Relaxed structures from a DFT study of interstitial H in amorphous In-Ga-Zn oxide (In:Ga:Zn = 1:1:2)

They can include metastable forms and reference structures, such as a clean host or a free molecule. Learned potentials proposed many of the starting structures, and made any amorphous part.

A periodic cell (Ga18HIn18O90Zn36, charge -1), relaxed in HSE06:
163
Lattice="12.6079 0 0 0 12.6079 0 0 0 12.6079" pbc="T T T"
O 9.855 0.137 0.1
Zn 7.792 3.653 0.106
O 1.675 6.164 0.068
O 10.992 9.664 0.133
O 5.146 9.85 0.125
Zn 5.299 11.965 0.089
O 3.278 11.96 0.179
O 11.628 6.901 0.28
O 8.222 9.4 0.369
O 1.475 10.009 0.358
In 9.781 7.874 0.646
O 2.49 3.235 0.795
O 7.15 12.043 0.769
Zn 11.713 0.434 0.907
O 7.632 5.513 0.946
In 2.544 1.091 0.985
Ga 6.117 6.493 0.989
Ga 12.481 9.882 1.213
Ga 8.443 0.636 1.31
Zn 2.978 6.804 1.321
Zn 3.472 10.242 1.286
Ga 10.664 3.817 1.432
Ga 0.287 6.255 1.392
O 8.096 2.398 1.539
O 12.443 4.472 1.469
Zn 6.754 10.143 1.483
O 4.527 5.728 1.583
O 4.512 1.515 1.715
O 11.307 2.121 1.804
In 4.561 3.636 1.778
O 12.09 11.466 2.044
O 6.194 7.901 2.185
O 3.257 8.525 2.311
O 12.429 8.593 2.503
O 9.499 7.968 2.635
In 0.967 3.205 2.655
O 9.774 4.703 2.711
O 4.71 11.167 2.679
O 9.359 0.169 2.833
O 1.394 1.178 2.751
Zn 7.894 5.057 2.836
O 1.541 6.388 2.756
Ga 4.872 0.341 3.129
O 6.147 3.96 3.249
Ga 4.702 7.891 3.31
Zn 7.329 2.371 3.358
O 2.925 3.681 3.444
Zn 1.547 8.316 3.395
O 7.376 10.292 3.376
In 10.528 1.697 3.731
O 6.534 0.677 3.814
In 7.689 8.276 3.774
Ga 10.908 8.299 3.77
Ga 12.132 11.269 3.869
Zn 8.117 11.979 4.027
O 12.049 3.357 4.144
Zn 10.848 4.972 4.239
Zn 2.579 5.459 4.165
O 3.588 0.638 4.438
O 7.399 6.216 4.361
O 11.614 6.736 4.395
Zn 5.648 10.671 4.409
Ga 1.744 0.42 4.455
O 8.851 2.595 4.524
O 4.102 6.629 4.52
O 1.296 11.242 4.489
O 11.781 0.287 4.627
O 11.147 9.923 4.628
O 5.561 8.756 4.701
Zn 3.476 2.541 4.949
H 5.773 1.868 5.237
In 5.677 4.855 5.201
O 9.183 8.222 5.27
O 1.532 8.391 5.276
O 5.309 2.614 5.67
O 1.642 1.893 5.764
O 1.383 5.035 5.752
O 8.95 11.765 5.801
In 0.378 6.852 5.922
In 8.73 6.347 6.038
O 5.719 11.663 6.047
In 0.024 3.251 6.102
O 10.152 4.816 6.069
Zn 9.739 9.948 6.064
Zn 1.833 10.133 6.115
Zn 10.718 12.597 6.258
In 4.531 7.913 6.379
O 10.836 1.932 6.532
In 8.851 3.068 6.522
O 7.284 4.784 6.722
Zn 3.24 4.972 6.802
O 3.695 9.774 6.834
Zn 7.369 12.441 6.825
Ga 4.22 11.765 7.093
O 2.218 11.949 7.198
O 7.506 1.685 7.35
O 6.405 7.796 7.404
O 3.146 6.82 7.538
Zn 5.685 2.181 7.63
O 11.796 6.951 7.574
O 11.178 11.365 7.709
O 4.211 0.959 7.796
In 2.213 1.49 7.838
O 9.301 9.454 7.937
O 12.221 3.777 8.047
Zn 10.652 5.112 8.128
Zn 7.292 9.335 8.092
O 1.193 9.558 8.139
O 2.572 3.694 8.165
O 9.022 6.504 8.16
In 6.975 6.01 8.439
O 7.62 11.279 8.428
Zn 10.287 7.934 8.542
In 11.009 1.917 8.625
O 9.459 3.444 8.553
Zn 0.488 7.9 8.691
In 0.461 11.5 8.673
O 0.381 1.015 8.77
Ga 9.524 11.248 8.778
In 3.125 9.829 8.936
O 4.675 11.191 8.854
Zn 1.007 4.536 9.099
O 9.686 0.421 9.271
O 5.176 5.775 9.354
O 5.711 2.954 9.46
Zn 7.812 3.107 9.471
In 3.276 6.524 9.62
Zn 3.794 3.264 9.685
O 1.182 6.393 9.749
Zn 6.344 11.41 9.831
Zn 3.831 0.127 9.943
O 11.622 8.327 9.989
O 2.315 11.421 10.107
O 2.716 1.708 10.15
O 11.021 5.338 10.171
O 6.546 9.365 10.175
O 7.476 5.006 10.324
O 3.689 8.431 10.347
O 9.543 10.44 10.532
Zn 0.787 1.638 10.711
O 11.311 2.089 10.748
O 12.464 11.15 10.701
O 3.485 4.794 10.944
Ga 11.261 9.842 10.917
O 5.539 0.176 10.953
O 0.7 3.783 11.04
Ga 5.644 5.088 11.023
Zn 9.186 5.6 10.969
Zn 12.184 6.726 11.035
Zn 8.183 8.963 11.021
Zn 9.539 1.106 11.053
Zn 6.056 1.997 11.213
O 7.996 2.267 11.235
Ga 11.412 3.843 11.158
O 9.219 7.43 11.34
Ga 5.249 8.671 11.324
Ga 1.517 11.424 11.766
O 5.641 6.901 11.86
Ga 2.074 4.46 12.089
O 5.696 3.696 12.318
O 0.828 0.526 12.389
O 10.031 4.151 12.359
Zn 9.248 10.952 12.6
